Relaxed structures from a DFT study of these cases:
- an O vacancy near the interface of monoclinic HfO2(001) on amorphous SiO2
- an O vacancy with added N near the interface of monoclinic HfO2(001) on amorphous SiO2

They can include metastable forms and reference structures, such as a clean host or a free molecule. Learned potentials proposed many of the starting structures, and made any amorphous part.

A periodic cell (Hf50NO177Si39, charge +4, net moment 1 μB), relaxed in HSE06:
267
Lattice="11.4649 0 0 0.1224 11.5557 0 0 0 26.6217" pbc="T T T"
O 10.488 1.824 0.022
O 5.952 4.162 0.122
O 2.908 8.639 0.052
O 7.937 8.86 0.1
O 3.483 11.33 0.101
O 1.239 6.719 0.216
O 0.59 9.274 0.447
O 2.758 2.27 0.479
O 7.417 0.301 0.564
O 9.617 5.231 0.558
Hf 5.675 11.366 0.61
Hf 3.588 6.761 0.84
O 5.55 6.814 0.765
Hf 9.997 8.995 0.912
Hf 7.702 4.535 1.138
Hf 0.74 2.224 1.16
Hf 9.11 0.785 1.314
Hf 4.535 3.139 1.409
Hf 0.118 5.578 1.536
Hf 2.38 10.075 1.511
Hf 6.824 7.985 1.636
O 1.171 0.307 1.747
O 8.238 2.748 1.693
O 3.527 4.904 1.727
O 5.792 9.697 1.814
O 10.613 7.346 1.981
O 5.383 1.436 2.34
O 7.746 6.125 2.42
O 10.075 10.689 2.353
O 0.861 3.757 2.498
O 3.252 8.32 2.525
O 10.764 1.735 2.676
O 6.226 4.035 2.699
O 8.58 8.649 2.701
O 3.8 10.921 2.789
O 1.585 6.248 2.85
O 8.094 0.578 3.206
O 3.438 2.821 3.194
O 10.311 5.118 3.216
O 1.194 9.717 3.212
O 5.877 7.573 3.447
Hf 7.074 2.29 3.595
Hf 0.291 11.536 3.589
Hf 2.543 4.622 3.671
Hf 9.476 6.954 3.67
Hf 4.795 9.319 3.705
Hf 3.912 1.016 4.002
Hf 8.621 10.319 4.034
Hf 10.797 3.343 4.088
Hf 6.273 5.674 4.105
Hf 1.723 7.927 4.074
O 1.879 0.746 4.409
O 4.273 5.375 4.436
O 6.609 10.043 4.412
O 8.786 3.025 4.451
O 11.184 7.569 4.552
O 5.81 1.318 4.999
O 10.489 10.559 5.009
O 1.24 3.625 5.071
O 8.16 5.929 5.069
O 3.591 8.242 5.118
O 11.098 1.474 5.308
O 6.536 3.775 5.324
O 4.337 10.712 5.335
O 2.017 6.055 5.395
O 8.914 8.385 5.379
O 3.534 2.045 5.859
O 10.43 4.369 5.906
O 1.314 8.994 5.877
O 8.229 11.332 5.872
O 5.909 6.587 5.998
Hf 1.54 1.733 6.238
Hf 6.242 10.971 6.243
Hf 8.426 4.056 6.271
Hf 3.89 6.333 6.305
Hf 10.815 8.617 6.299
Hf 9.844 0.456 6.645
Hf 5.253 2.741 6.66
Hf 0.705 5.033 6.717
Hf 7.641 7.344 6.726
Hf 3.054 9.657 6.688
O 4.297 4.515 7.116
O 6.655 9.127 7.061
O 2.103 11.462 7.07
O 8.932 2.276 7.158
O 11.226 6.817 7.186
O 10.796 10.306 7.624
O 6.149 1.056 7.653
O 1.573 3.341 7.689
O 8.491 5.655 7.71
O 3.933 7.951 7.709
O 4.727 10.519 7.937
O 0.033 1.272 7.954
O 6.934 3.62 7.973
O 2.377 5.89 7.996
O 9.315 8.18 8.096
O 1.926 9.281 8.45
O 8.731 0.122 8.465
O 4.179 2.402 8.491
O 11.057 4.652 8.576
O 6.578 7.032 8.635
Hf 1.059 11.106 8.845
Hf 7.819 1.907 8.895
Hf 3.222 4.166 8.92
Hf 5.6 8.8 8.873
Hf 10.165 6.438 8.989
Hf 9.326 9.923 9.219
Hf 4.649 0.606 9.265
Hf 2.437 7.508 9.302
Hf 0.055 2.844 9.357
Hf 6.969 5.193 9.352
O 7.378 9.509 9.64
O 2.669 0.189 9.724
O 4.969 4.931 9.809
O 0.438 7.123 9.82
O 9.523 2.398 9.991
O 11.175 10.026 10.204
O 6.537 0.869 10.278
O 1.89 3.146 10.289
O 8.833 5.34 10.29
O 4.313 7.751 10.307
O 5.114 10.204 10.545
O 0.401 0.908 10.565
O 7.188 3.348 10.587
O 2.69 5.613 10.624
O 4.239 1.704 11.025
O 2.029 8.865 10.992
O 9.663 7.688 11.104
O 8.931 10.978 11.092
O 11.118 3.906 11.225
Hf 7.037 10.44 11.433
Hf 9.088 3.766 11.512
O 6.613 6.132 11.535
Hf 2.296 1.18 11.554
Hf 4.599 5.939 11.566
Hf 0.129 8.262 11.56
Hf 3.7 9.391 11.79
Hf 5.972 2.198 11.855
Hf 10.75 11.342 11.863
Hf 1.422 4.556 11.97
Hf 8.186 7.104 12.426
O 7.108 8.762 12.369
O 3.225 11.159 12.393
O 4.985 4.01 12.486
O 1.224 6.923 12.682
O 6.075 0.178 12.842
O 2.491 2.952 12.788
O 10.992 9.68 12.767
O 3.835 7.659 12.899
O 7.793 2.57 12.995
O 0.701 0.553 13.084
O 9.382 5.155 13.065
O 3.141 5.349 13.241
Si 3.849 3.455 13.579
Si 2.573 6.854 13.609
N 9.118 0.458 13.666
O 4.71 1.961 13.667
O 0.485 4.703 13.706
O 10.099 2.897 13.901
O 8.556 11.074 13.956
Si 5.319 0.551 14.247
Si 10.457 4.506 14.181
O 1.732 9.759 14.224
Si 8.724 2.153 14.283
O 8.443 7.243 14.357
Si 1.071 11.267 14.454
O 4.465 11.05 14.927
O 3.725 3.704 15.127
O 2.381 7.385 15.107
O 6.419 0.879 15.34
O 11.147 11.08 15.269
O 2.005 0.477 15.406
Si 1.871 8.851 15.592
O 10.291 4.766 15.743
O 8.275 2.396 15.797
O 9.333 9.2 15.801
Si 8.575 7.764 15.881
Si 3.344 11.212 16.115
O 0.428 8.784 16.281
Si 10.692 9.884 16.299
Si 6.868 1.892 16.518
O 7.115 7.902 16.529
O 2.897 9.704 16.511
O 5.852 3.131 16.623
Si 4.388 3.847 16.59
O 4.5 5.432 16.761
O 9.392 6.811 16.903
Si 10.425 5.601 17.142
O 3.714 0.543 17.35
O 0.45 6.191 17.382
O 3.378 3.148 17.622
O 4.812 7.927 17.653
O 10.492 10.514 17.735
Si 6.335 8.47 17.82
O 6.538 10.068 17.769
O 7.042 1.09 17.883
Si 4.314 6.428 18.02
Si 3.142 1.722 18.346
O 10.117 4.685 18.452
O 2.796 6.436 18.497
O 1.59 1.482 18.685
Si 1.226 6.526 18.776
Si 7.039 11.254 18.751
O 5.289 5.809 19.144
O 6.85 7.904 19.264
O 0.895 7.998 19.321
Si 10.093 10.867 19.256
O 8.491 10.968 19.379
O 10.685 0.699 19.607
O 4.03 1.71 19.67
Si 0.544 1.545 19.94
Si 10.9 4.497 19.895
O 0.711 5.487 19.89
O 5.918 11.322 19.896
O 11.491 3.037 20.133
Si 6.356 6.585 20.071
O 10.663 9.731 20.243
O 7.604 5.633 20.391
Si 0.642 9.045 20.5
O 1.856 10.133 20.466
Si 4.839 0.776 20.705
O 9.929 4.824 21.142
O 1.296 1.005 21.279
O 5.871 1.72 21.498
O 5.558 6.88 21.465
Si 8.427 5.035 21.645
Si 2.261 11.21 21.621
O 3.855 11.537 21.6
O 5.247 4.234 21.873
O 0.605 8.433 22.007
O 7.761 3.615 22.119
Si 6.256 3.041 22.311
Si 5.049 5.726 22.475
O 8.352 6.129 22.864
O 3.54 5.872 22.981
O 1.763 10.55 23.042
Si 0.787 9.269 23.376
O 5.953 5.785 23.829
O 6.034 2.574 23.863
O 10.827 9.751 23.962
Si 7.341 6.527 24.066
O 10.154 0.659 24.268
O 11.356 2.935 24.343
O 1.604 4.903 24.294
O 7.096 8.093 24.314
Si 3.162 5.242 24.424
O 8.306 10.352 24.441
O 3.601 1.368 24.609
O 1.359 8.316 24.557
O 10.554 5.371 24.746
Si 9.831 10.726 24.743
Si 4.773 2.503 24.833
O 3.955 3.872 24.78
Si 0.307 4.353 25.001
Si 11.118 1.576 25.127
Si 7.289 9.393 25.254
O 8.014 5.932 25.461
O 1.134 1.016 25.649
O 3.506 6.23 25.616
O 5.957 10.19 25.666
Si 9.608 6.127 25.788
Si 2.754 1.057 25.943
O 10.087 7.624 26.011
Si 1.414 8.184 26.147
O 5.257 2.015 26.352
O 9.955 10.755 26.379
O 0.531 4.075 26.615

A periodic cell (Hf50NO177Si39, charge +3), relaxed in HSE06:
267
Lattice="11.4649 0 0 0.1224 11.5557 0 0 0 26.6217" pbc="T T T"
O 10.465 1.83 0.05
O 2.871 8.635 0.042
O 7.931 8.857 0.086
O 3.428 11.313 0.065
O 1.193 6.718 0.195
O 6.08 4.138 0.271
O 2.755 2.283 0.472
O 9.628 5.259 0.527
O 0.576 9.285 0.459
O 7.43 0.274 0.562
Hf 5.669 11.401 0.585
O 5.469 7.005 0.697
Hf 3.558 6.771 0.838
Hf 9.984 9.006 0.916
Hf 0.753 2.225 1.155
Hf 7.7 4.494 1.178
Hf 9.097 0.792 1.34
Hf 4.66 3.176 1.324
Hf 0.101 5.574 1.525
Hf 2.375 10.086 1.494
Hf 6.801 8.009 1.626
O 1.162 0.306 1.749
O 3.569 4.912 1.724
O 8.264 2.693 1.779
O 5.808 9.739 1.848
O 10.606 7.348 1.98
O 5.425 1.455 2.333
O 7.711 6.166 2.419
O 10.088 10.693 2.364
O 0.864 3.768 2.494
O 3.243 8.344 2.525
O 10.785 1.738 2.697
O 8.586 8.666 2.704
O 6.267 4.027 2.79
O 1.601 6.256 2.825
O 3.794 10.948 2.776
O 8.094 0.549 3.232
O 3.473 2.835 3.175
O 10.287 5.109 3.203
O 1.194 9.721 3.218
O 5.847 7.576 3.444
Hf 7.095 2.279 3.612
Hf 2.578 4.612 3.624
Hf 0.296 11.536 3.586
Hf 9.463 6.955 3.651
Hf 4.793 9.339 3.688
Hf 3.924 1.049 3.97
Hf 8.627 10.307 4.042
Hf 10.808 3.346 4.083
Hf 6.279 5.69 4.101
Hf 1.724 7.927 4.059
O 1.889 0.763 4.403
O 4.279 5.376 4.449
O 6.615 10.027 4.438
O 8.806 3.006 4.493
O 11.179 7.568 4.546
O 5.808 1.309 5.013
O 10.493 10.556 5.023
O 1.25 3.626 5.063
O 8.162 5.929 5.075
O 3.587 8.241 5.117
O 11.105 1.474 5.321
O 4.334 10.709 5.333
O 6.551 3.773 5.37
O 2.016 6.062 5.391
O 8.912 8.383 5.384
O 3.542 2.059 5.854
O 10.441 4.384 5.904
O 1.314 8.995 5.876
O 8.232 11.336 5.889
O 5.91 6.6 6.007
Hf 1.554 1.737 6.221
Hf 6.239 10.974 6.236
Hf 8.437 4.054 6.276
Hf 3.89 6.338 6.292
Hf 10.82 8.618 6.284
Hf 9.849 0.457 6.644
Hf 5.258 2.743 6.659
Hf 0.718 5.034 6.698
Hf 7.642 7.346 6.724
Hf 3.058 9.657 6.673
O 4.302 4.521 7.127
O 6.662 9.13 7.077
O 2.105 11.463 7.067
O 8.948 2.281 7.183
O 11.231 6.817 7.185
O 10.801 10.307 7.629
O 6.155 1.061 7.667
O 1.578 3.346 7.689
O 8.492 5.66 7.719
O 3.936 7.957 7.712
O 4.729 10.525 7.939
O 0.038 1.273 7.961
O 6.942 3.62 7.998
O 2.377 5.896 7.998
O 9.319 8.18 8.101
O 1.927 9.281 8.449
O 8.736 0.122 8.474
O 4.177 2.401 8.498
O 11.057 4.647 8.575
O 6.576 7.031 8.645
Hf 1.063 11.106 8.835
Hf 7.825 1.905 8.897
Hf 3.224 4.168 8.911
Hf 5.603 8.8 8.866
Hf 10.171 6.434 8.97
Hf 9.33 9.922 9.214
Hf 4.657 0.607 9.262
Hf 0.059 2.843 9.349
Hf 2.437 7.512 9.295
Hf 6.971 5.195 9.354
O 2.676 0.188 9.724
O 7.383 9.5 9.65
O 4.97 4.929 9.82
O 0.436 7.126 9.823
O 9.528 2.393 10.006
O 11.175 10.023 10.204
O 6.542 0.866 10.291
O 1.89 3.144 10.291
O 8.834 5.347 10.298
O 4.311 7.749 10.313
O 5.118 10.203 10.546
O 0.407 0.906 10.564
O 7.189 3.349 10.605
O 2.687 5.612 10.627
O 4.247 1.704 11.032
O 2.03 8.868 10.992
O 9.66 7.694 11.127
O 8.933 10.976 11.095
O 11.12 3.909 11.229
Hf 7.042 10.432 11.433
Hf 2.3 1.18 11.544
Hf 9.09 3.77 11.507
O 6.611 6.132 11.549
Hf 4.598 5.94 11.564
Hf 0.126 8.268 11.556
Hf 3.701 9.391 11.785
Hf 5.979 2.192 11.86
Hf 10.752 11.347 11.854
Hf 1.423 4.554 11.965
Hf 8.185 7.104 12.428
O 7.104 8.757 12.382
O 3.222 11.158 12.395
O 4.99 4.008 12.496
O 1.218 6.927 12.683
O 2.493 2.951 12.784
O 11.004 9.691 12.769
O 6.076 0.167 12.85
O 3.829 7.669 12.909
O 7.816 2.547 13.005
O 0.7 0.567 13.083
O 9.38 5.135 13.08
O 3.14 5.355 13.245
Si 3.848 3.447 13.575
Si 2.566 6.858 13.608
N 9.117 0.45 13.659
O 4.711 1.954 13.67
O 0.491 4.701 13.71
O 8.531 11.085 13.936
O 10.119 2.886 13.955
Si 5.311 0.541 14.247
Si 10.465 4.501 14.19
O 1.72 9.77 14.229
Si 8.737 2.146 14.305
O 8.463 7.245 14.361
Si 1.062 11.278 14.448
O 4.45 11.04 14.921
O 3.707 3.683 15.126
O 2.359 7.39 15.107
O 11.127 11.101 15.255
O 1.991 0.477 15.415
O 6.395 0.866 15.357
Si 1.853 8.857 15.591
O 10.3 4.789 15.749
O 8.259 2.385 15.812
O 9.311 9.225 15.805
Si 8.579 7.773 15.88
Si 3.334 11.207 16.111
O 0.408 8.807 16.28
Si 10.675 9.911 16.293
Si 6.849 1.882 16.525
O 7.116 7.881 16.527
O 2.884 9.701 16.515
O 5.838 3.127 16.63
Si 4.371 3.838 16.585
O 4.471 5.426 16.738
O 9.413 6.842 16.91
Si 10.436 5.622 17.143
O 3.716 0.538 17.342
O 0.462 6.207 17.388
O 3.365 3.141 17.623
O 4.813 7.912 17.651
O 10.477 10.556 17.723
Si 6.34 8.444 17.824
O 6.557 10.041 17.776
O 7.023 1.078 17.89
Si 4.31 6.412 18.008
Si 3.142 1.71 18.343
O 10.122 4.703 18.448
O 2.801 6.423 18.513
O 1.592 1.457 18.682
Si 1.232 6.541 18.786
Si 7.033 11.239 18.756
O 5.295 5.768 19.106
O 6.849 7.862 19.262
O 0.926 8.023 19.315
Si 10.09 10.883 19.255
O 8.489 10.975 19.388
O 10.681 0.712 19.623
O 4.036 1.702 19.662
Si 0.551 1.55 19.939
Si 10.901 4.506 19.891
O 0.694 5.519 19.903
O 5.898 11.29 19.887
O 0.056 3.053 20.097
Si 6.348 6.534 20.058
O 10.669 9.734 20.219
O 7.588 5.569 20.365
Si 0.653 9.064 20.495
O 1.856 10.163 20.464
Si 4.847 0.769 20.7
O 9.92 4.796 21.134
O 1.301 1.027 21.284
O 5.532 6.828 21.437
O 5.912 1.705 21.453
Si 8.418 5.016 21.639
Si 2.262 11.229 21.633
O 3.859 11.55 21.607
O 5.256 4.192 21.885
O 0.609 8.449 21.997
O 7.767 3.603 22.152
Si 6.267 3.003 22.323
Si 5.054 5.686 22.483
O 8.346 6.162 22.801
O 3.551 5.802 23.003
O 1.756 10.561 23.041
Si 0.77 9.285 23.374
O 6.015 2.478 23.846
O 5.981 5.786 23.809
O 10.802 9.774 23.923
Si 7.359 6.557 24.03
O 10.128 0.669 24.279
O 1.655 4.75 24.289
O 7.083 8.12 24.27
O 11.258 2.955 24.358
O 8.291 10.363 24.44
O 3.494 1.397 24.539
Si 3.191 5.173 24.457
O 1.326 8.332 24.555
O 10.63 5.443 24.734
Si 9.816 10.731 24.744
Si 4.759 2.418 24.831
O 4.061 3.861 24.865
Si 0.308 4.346 25.003
Si 11.077 1.592 25.151
Si 7.273 9.396 25.249
O 8.064 5.983 25.392
O 3.456 6.211 25.618
O 1.102 1.057 25.665
O 5.942 10.189 25.66
Si 9.637 6.163 25.769
Si 2.741 1.076 25.935
O 10.107 7.667 25.998
Si 1.375 8.188 26.148
O 5.164 1.815 26.312
O 9.96 10.747 26.373
O 0.523 4.071 26.616

A periodic cell (Hf50O178Si39), relaxed in r2SCAN:
267
Lattice="11.4649 0 0 0.1224 11.5557 0 0 0 26.6217" pbc="T T T"
O 0.527 4.104 0.014
O 10.466 1.865 0.063
O 2.865 8.67 0.056
O 7.927 8.888 0.106
O 3.433 11.342 0.067
O 1.169 6.746 0.188
O 6.095 4.191 0.269
O 2.751 2.317 0.479
O 9.639 5.299 0.54
O 0.568 9.325 0.478
O 7.431 0.302 0.567
O 5.457 7.055 0.705
Hf 5.659 11.443 0.657
Hf 3.55 6.811 0.907
Hf 9.978 9.042 0.959
Hf 0.751 2.257 1.191
Hf 7.712 4.527 1.2
Hf 9.095 0.822 1.37
Hf 4.683 3.218 1.354
Hf 2.383 10.12 1.526
Hf 0.118 5.605 1.564
O 3.582 4.937 1.723
Hf 6.805 8.028 1.663
O 1.169 0.341 1.752
O 8.278 2.725 1.774
O 5.838 9.774 1.867
O 10.618 7.383 1.982
O 5.44 1.475 2.324
O 7.722 6.196 2.428
O 10.103 10.721 2.374
O 0.889 3.795 2.513
O 3.264 8.379 2.534
O 10.784 1.773 2.705
O 8.596 8.696 2.713
O 6.269 4.052 2.793
O 1.641 6.3 2.816
O 3.825 10.993 2.757
O 8.099 0.583 3.239
O 3.51 2.883 3.202
O 10.314 5.151 3.22
O 1.217 9.762 3.245
O 5.851 7.609 3.457
Hf 0.184 0.03 3.631
Hf 7.117 2.327 3.657
Hf 2.592 4.654 3.68
Hf 9.484 7.001 3.696
Hf 4.807 9.385 3.726
Hf 3.94 1.085 4.006
Hf 10.834 3.38 4.125
Hf 6.303 5.723 4.141
Hf 1.746 7.963 4.112
Hf 8.642 10.339 4.081
O 1.909 0.801 4.396
O 4.303 5.422 4.446
O 6.63 10.042 4.449
O 8.826 3.052 4.484
O 11.203 7.603 4.555
O 5.838 1.35 5.009
O 10.522 10.586 5.039
O 1.28 3.664 5.072
O 8.2 5.965 5.076
O 3.614 8.293 5.13
O 11.12 1.502 5.303
O 4.346 10.767 5.321
O 6.576 3.817 5.371
O 2.043 6.106 5.395
O 8.937 8.429 5.374
O 3.567 2.076 5.877
O 10.465 4.406 5.923
O 1.334 9.019 5.909
O 8.246 11.374 5.879
O 5.941 6.656 6.008
Hf 1.56 1.762 6.271
Hf 8.456 4.079 6.325
Hf 3.911 6.383 6.338
Hf 10.832 8.651 6.349
Hf 6.252 11.017 6.272
Hf 9.872 0.467 6.689
Hf 5.283 2.781 6.701
Hf 3.075 9.707 6.735
Hf 0.734 5.068 6.768
Hf 7.685 7.39 6.759
O 8.953 2.283 7.148
O 4.348 4.566 7.106
O 6.754 9.202 7.115
O 2.119 11.499 7.076
O 11.277 6.866 7.192
O 6.182 1.088 7.663
O 1.63 3.362 7.683
O 8.54 5.699 7.707
O 4 7.996 7.718
O 10.857 10.333 7.67
O 0.035 1.317 7.901
O 4.774 10.559 7.883
O 6.995 3.65 7.995
O 2.428 5.936 8.001
O 9.365 8.238 8.069
O 8.753 0.109 8.475
O 4.228 2.466 8.514
O 1.99 9.323 8.502
O 11.11 4.701 8.577
O 6.628 7.075 8.619
Hf 7.892 1.926 8.943
Hf 5.676 8.864 8.898
Hf 1.046 11.166 8.926
Hf 3.265 4.225 8.953
Hf 10.193 6.496 9.039
Hf 4.69 0.636 9.283
Hf 9.444 9.937 9.349
Hf 0.101 2.837 9.386
Hf 7.041 5.244 9.377
Hf 2.513 7.562 9.355
O 2.741 0.184 9.687
O 5.037 4.957 9.796
O 0.52 7.049 9.835
O 7.483 9.422 9.806
O 9.55 2.502 9.937
O 6.604 0.895 10.309
O 1.956 3.249 10.277
O 8.909 5.341 10.261
O 4.417 7.773 10.281
O 11.297 9.946 10.254
O 0.537 1.04 10.41
O 5.139 10.337 10.411
O 7.197 3.403 10.607
O 2.793 5.65 10.649
O 9.627 7.802 10.899
O 4.279 1.698 11.048
O 9.044 11.207 11.041
O 2.19 8.756 11.093
O 11.154 3.914 11.242
O 6.682 6.271 11.433
Hf 2.288 1.098 11.52
Hf 0.214 8.276 11.5
Hf 7.064 10.556 11.466
Hf 9.119 3.833 11.559
Hf 4.686 5.958 11.563
Hf 4.007 9.325 11.84
Hf 6.02 2.249 11.882
Hf 1.44 4.546 11.963
O 6.107 8.839 12.234
Hf 7.932 7.706 12.348
O 3.271 11.088 12.356
O 5.028 4.039 12.497
O 2.517 2.877 12.75
O 1.235 6.751 12.659
Hf 10.032 10.874 12.748
O 8.353 9.617 12.76
O 0.517 0.235 12.913
O 6.101 0.249 12.874
O 3.844 7.522 12.916
O 7.842 2.625 12.986
O 10.899 9.144 13.037
O 9.538 4.96 13.193
O 3.162 5.231 13.297
Si 3.819 3.494 13.556
Si 2.57 6.745 13.594
O 4.744 2.013 13.704
O 0.628 4.469 13.784
O 8.85 0.44 13.982
O 10.194 2.66 14.039
Si 5.294 0.572 14.244
Si 10.588 4.251 14.232
O 8.166 7.198 14.232
O 1.793 9.625 14.174
Si 8.729 2 14.251
Si 1.075 11.111 14.296
O 4.411 11.027 14.847
O 3.662 3.633 15.143
O 2.389 7.275 15.116
O 11.12 10.875 15.101
O 1.92 0.397 15.289
O 6.284 0.788 15.467
Si 1.883 8.754 15.556
O 8.181 2.407 15.742
O 9.307 9.044 15.728
O 10.452 4.54 15.816
Si 8.476 7.644 15.754
Si 3.284 11.178 16.015
Si 10.668 9.744 16.194
O 0.438 8.686 16.262
Si 6.842 1.881 16.501
O 7.079 7.846 16.534
O 2.871 9.67 16.48
Si 4.35 3.819 16.569
O 5.804 3.107 16.683
O 4.485 5.414 16.728
O 9.301 6.622 16.706
Si 10.395 5.503 17.092
O 3.621 0.547 17.25
O 0.367 6.198 17.405
O 3.325 3.174 17.639
O 4.764 7.909 17.648
O 10.459 10.438 17.62
O 6.486 10.052 17.739
Si 6.295 8.45 17.796
O 7.046 1.099 17.903
Si 4.277 6.397 17.983
Si 3.097 1.71 18.276
O 10.05 4.681 18.468
O 2.755 6.378 18.462
O 1.544 1.485 18.64
Si 7.022 11.24 18.707
Si 1.19 6.487 18.768
O 5.24 5.789 19.132
Si 10.08 10.805 19.143
O 6.799 7.895 19.256
O 8.48 10.89 19.308
O 0.922 7.959 19.351
O 10.664 0.643 19.507
O 4.001 1.65 19.595
Si 0.493 1.519 19.884
Si 10.845 4.476 19.889
O 0.685 5.437 19.885
O 5.925 11.296 19.891
O 11.398 2.994 20.116
Si 6.304 6.569 20.059
O 10.659 9.695 20.162
O 7.557 5.614 20.369
O 1.849 10.132 20.447
Si 0.638 9.037 20.489
Si 4.829 0.772 20.658
O 9.893 4.824 21.146
O 1.253 0.999 21.23
O 5.85 1.757 21.42
O 5.511 6.873 21.455
O 3.716 -0.001 21.576
Si 8.387 5.056 21.643
Si 2.242 11.223 21.6
O 5.209 4.24 21.896
O 0.577 8.462 22.009
O 7.723 3.639 22.14
Si 6.218 3.038 22.314
Si 5.035 5.735 22.51
O 8.327 6.202 22.807
O 3.538 5.875 23.043
O 1.745 10.576 23.021
Si 0.75 9.309 23.384
O 5.993 2.498 23.832
O 5.98 5.814 23.826
O 10.782 9.813 23.916
Si 7.353 6.598 24.057
O 10.117 0.705 24.291
O 1.654 4.786 24.306
O 7.064 8.161 24.293
O 11.26 2.988 24.375
O 3.486 1.44 24.55
Si 3.185 5.226 24.5
O 8.277 10.397 24.459
O 1.316 8.369 24.567
O 10.628 5.48 24.743
Si 9.804 10.765 24.767
Si 4.754 2.456 24.851
O 4.07 3.909 24.859
Si 0.306 4.381 25.029
Si 11.077 1.62 25.17
Si 7.256 9.439 25.289
O 8.07 6.019 25.404
O 1.1 1.059 25.649
O 3.45 6.255 25.661
O 5.926 10.236 25.69
Si 9.646 6.211 25.792
Si 2.733 1.104 25.95
O 10.1 7.723 25.991
Si 1.367 8.226 26.171
O 5.177 1.864 26.321
O 9.964 10.778 26.386
